Relaxed surfaces of MoNi5Cu2 (I4/mmm)

Miller indices refer to the conventional cell with roughly a = 3.6 Å, c = 13.8 Å. A slab's termination, or an adsorbate's site, needn't be the most stable one. Unless it was free, the lattice is the bulk crystal's, which may come from another functional.

A (001) slab (4 Cu, 2 Mo and 10 Ni atoms), relaxed in r2SCAN with the first 8 atoms held:
16
Lattice="3.5918 0 0 0 3.5918 0 0 0 26.8193" pbc="T T F"
Mo 0 0 10.813
Ni 1.796 1.796 10.813
Ni 1.796 0 12.548
Ni 0 1.796 12.548
Cu 0 0 14.336
Cu 1.796 1.796 14.271
Ni 1.796 0 16.059
Ni 0 1.796 16.059
Cu 0 0 7.337
Cu 1.796 1.796 7.404
Ni 1.796 0 9.065
Ni 0 1.796 9.065
Ni 0 0 17.809
Mo 1.796 1.796 17.8
Ni 1.796 0 19.478
Ni 0 1.796 19.478

A (114) slab (10 Cu, 5 Mo and 25 Ni atoms), relaxed in r2SCAN:
40
Lattice="5.0795 0 0 2.5398 8.6336 0 0 0 22.8327" pbc="T T F"
Ni 1.278 2.004 7.307
Ni 3.801 2.004 7.307
Ni 2.54 4.147 7.301
Cu 5.08 8.433 7.292
Mo 5.08 4.186 7.411
Ni 3.793 6.269 7.395
Ni 6.366 6.269 7.395
Cu 2.54 8.451 7.36
Mo 2.54 2.657 9.274
Ni 1.271 0.499 9.374
Ni 3.809 0.499 9.374
Ni 5.08 2.651 9.359
Ni 3.808 4.786 9.388
Ni 6.351 4.786 9.388
Cu 2.54 6.946 9.4
Cu 5.08 6.993 9.376
Ni 2.54 1.162 11.416
Mo 5.08 1.162 11.416
Ni 1.287 3.299 11.399
Ni 3.792 3.299 11.399
Cu 2.54 5.508 11.439
Cu 5.08 5.451 11.393
Ni 3.827 7.659 11.434
Ni 6.332 7.659 11.434
Cu 5.08 4.012 13.433
Ni 3.811 6.173 13.445
Ni 6.348 6.173 13.445
Ni 1.271 1.826 13.459
Ni 3.809 1.826 13.459
Cu 2.54 3.965 13.457
Ni 2.54 8.308 13.474
Mo 5.08 8.302 13.559
Ni 3.826 4.69 15.437
Ni 6.333 4.69 15.437
Mo 2.54 6.772 15.421
Ni 1.278 0.321 15.525
Ni 3.801 0.321 15.525
Cu 2.54 2.526 15.541
Cu 5.08 2.508 15.473
Ni 5.08 6.812 15.532

A (116) slab (24 Cu, 12 Mo and 60 Ni atoms), relaxed in r2SCAN:
96
Lattice="5.0795 0 0 0 20.668 0 0 0 24.9222" pbc="T T F"
Cu 0 7.178 7.414
Cu 2.54 7.205 7.471
Ni 1.255 9.288 7.754
Ni 3.824 9.288 7.754
Ni 1.271 19.612 7.786
Ni 3.808 19.612 7.786
Ni 0 0.999 8.155
Ni 0 11.355 8.203
Mo 2.54 1.004 8.305
Mo 2.54 11.357 8.306
Ni 1.249 3.04 8.667
Ni 3.831 3.04 8.667
Ni 1.25 13.393 8.691
Ni 3.829 13.393 8.691
Cu 2.54 5.159 8.932
Cu 0 5.197 8.985
Cu 2.54 15.511 9.004
Cu 0 15.529 9.068
Ni 1.262 7.316 9.506
Ni 3.817 7.316 9.506
Ni 1.281 17.65 9.453
Ni 3.799 17.65 9.453
Mo 0 9.474 9.817
Mo 0 19.774 9.802
Ni 2.54 9.431 9.904
Ni 2.54 19.736 9.887
Ni 1.265 1.184 10.338
Ni 3.814 1.184 10.338
Ni 1.271 11.528 10.361
Ni 3.809 11.528 10.361
Cu 2.54 3.353 10.74
Cu 0 3.316 10.754
Cu 0 13.642 10.783
Cu 2.54 13.688 10.769
Ni 1.271 5.452 11.153
Ni 3.809 5.452 11.153
Ni 1.27 15.785 11.179
Ni 3.81 15.785 11.179
Ni 0 7.563 11.618
Mo 2.54 7.571 11.646
Ni 0 17.888 11.608
Mo 2.54 17.892 11.593
Ni 1.251 9.662 12.029
Ni 3.829 9.662 12.029
Ni 1.253 19.989 12.014
Ni 3.826 19.989 12.014
Cu 2.54 1.425 12.42
Cu 2.54 11.764 12.449
Cu 0 1.483 12.474
Cu 0 11.822 12.502
Ni 1.289 3.585 12.893
Ni 3.79 3.585 12.893
Ni 1.286 13.926 12.908
Ni 3.793 13.926 12.908
Mo 0 5.676 13.276
Ni 2.54 5.684 13.304
Mo 0 16.024 13.329
Ni 2.54 16.028 13.314
Ni 1.27 18.13 13.743
Ni 3.809 18.13 13.743
Ni 1.269 7.795 13.769
Ni 3.811 7.795 13.769
Cu 2.54 20.274 14.139
Cu 0 9.895 14.182
Cu 2.54 9.931 14.168
Cu 0 20.228 14.153
Ni 1.269 1.72 14.562
Ni 3.81 1.72 14.562
Ni 1.274 12.063 14.584
Ni 3.805 12.063 14.584
Ni 0 3.816 15.018
Ni 0 14.18 15.035
Mo 2.54 3.774 15.105
Mo 2.54 14.142 15.12
Ni 1.277 5.932 15.416
Ni 3.802 5.932 15.416
Ni 1.259 16.265 15.469
Ni 3.82 16.265 15.469
Cu 2.54 8.05 15.937
Cu 0 18.404 15.918
Cu 2.54 18.387 15.854
Cu 0 8.088 15.99
Ni 1.289 20.522 16.232
Ni 3.79 20.522 16.232
Ni 1.291 10.207 16.255
Ni 3.789 10.207 16.255
Mo 0 1.891 16.616
Mo 0 12.244 16.617
Ni 2.54 1.892 16.719
Ni 2.54 12.248 16.767
Ni 1.268 14.303 17.136
Ni 3.811 14.303 17.136
Ni 1.284 3.959 17.168
Ni 3.795 3.959 17.168
Cu 0 6.043 17.452
Cu 2.54 6.07 17.508

A (112) slab (20 Cu, 10 Mo and 50 Ni atoms), relaxed in r2SCAN:
80
Lattice="5.0795 0 0 0 14.8578 0 0 0 26.5357" pbc="T T F"
Cu 0 9.725 7.376
Cu 2.54 9.789 7.42
Ni 1.269 0.238 8.024
Ni 3.81 0.238 8.024
Ni 1.294 7.736 8.019
Ni 3.786 7.736 8.019
Ni 2.54 5.708 8.504
Ni 2.54 13.06 8.479
Mo 0 5.765 8.602
Mo 0 13.148 8.58
Ni 1.277 3.654 9.063
Ni 3.803 3.654 9.063
Ni 1.253 11.033 9.058
Ni 3.827 11.033 9.058
Cu 0 1.601 9.634
Cu 2.54 1.561 9.65
Cu 0 8.976 9.738
Cu 2.54 8.946 9.758
Ni 1.27 14.317 10.303
Ni 3.809 14.317 10.303
Ni 1.272 6.88 10.357
Ni 3.808 6.88 10.357
Mo 2.54 4.796 10.795
Mo 2.54 12.227 10.806
Ni 0 4.817 10.882
Ni 0 12.22 10.852
Ni 1.265 2.761 11.469
Ni 3.814 2.761 11.469
Ni 1.266 10.187 11.505
Ni 3.814 10.187 11.505
Cu 0 0.664 12.063
Cu 2.54 0.72 12.078
Cu 0 8.082 12.117
Cu 2.54 8.14 12.136
Ni 1.277 13.435 12.633
Ni 3.802 13.435 12.633
Ni 1.279 6.003 12.681
Ni 3.801 6.003 12.681
Mo 0 3.956 13.268
Ni 2.54 3.956 13.268
Mo 0 11.385 13.268
Ni 2.54 11.385 13.268
Ni 1.279 1.909 13.855
Ni 3.801 1.909 13.855
Ni 1.277 9.334 13.903
Ni 3.802 9.334 13.903
Cu 2.54 14.629 14.399
Cu 0 14.687 14.419
Cu 0 7.247 14.473
Cu 2.54 7.192 14.458
Ni 1.266 12.583 15.031
Ni 3.814 12.583 15.031
Ni 1.265 5.151 15.066
Ni 3.814 5.151 15.066
Ni 0 3.094 15.654
Mo 2.54 3.115 15.741
Ni 0 10.549 15.683
Mo 2.54 10.542 15.729
Ni 1.272 1.032 16.179
Ni 3.808 1.032 16.179
Ni 1.27 8.452 16.233
Ni 3.809 8.452 16.233
Cu 0 13.793 16.798
Cu 2.54 13.823 16.777
Cu 0 6.311 16.901
Cu 2.54 6.35 16.886
Ni 1.277 4.257 17.473
Ni 3.803 4.257 17.473
Ni 1.253 11.736 17.478
Ni 3.827 11.736 17.478
Mo 0 2.146 17.933
Ni 2.54 2.204 18.032
Mo 0 9.622 17.955
Ni 2.54 9.71 18.057
Ni 1.294 0.175 18.517
Ni 3.786 0.175 18.517
Ni 1.269 7.673 18.512
Ni 3.81 7.673 18.512
Cu 2.54 12.981 19.116
Cu 0 13.044 19.16
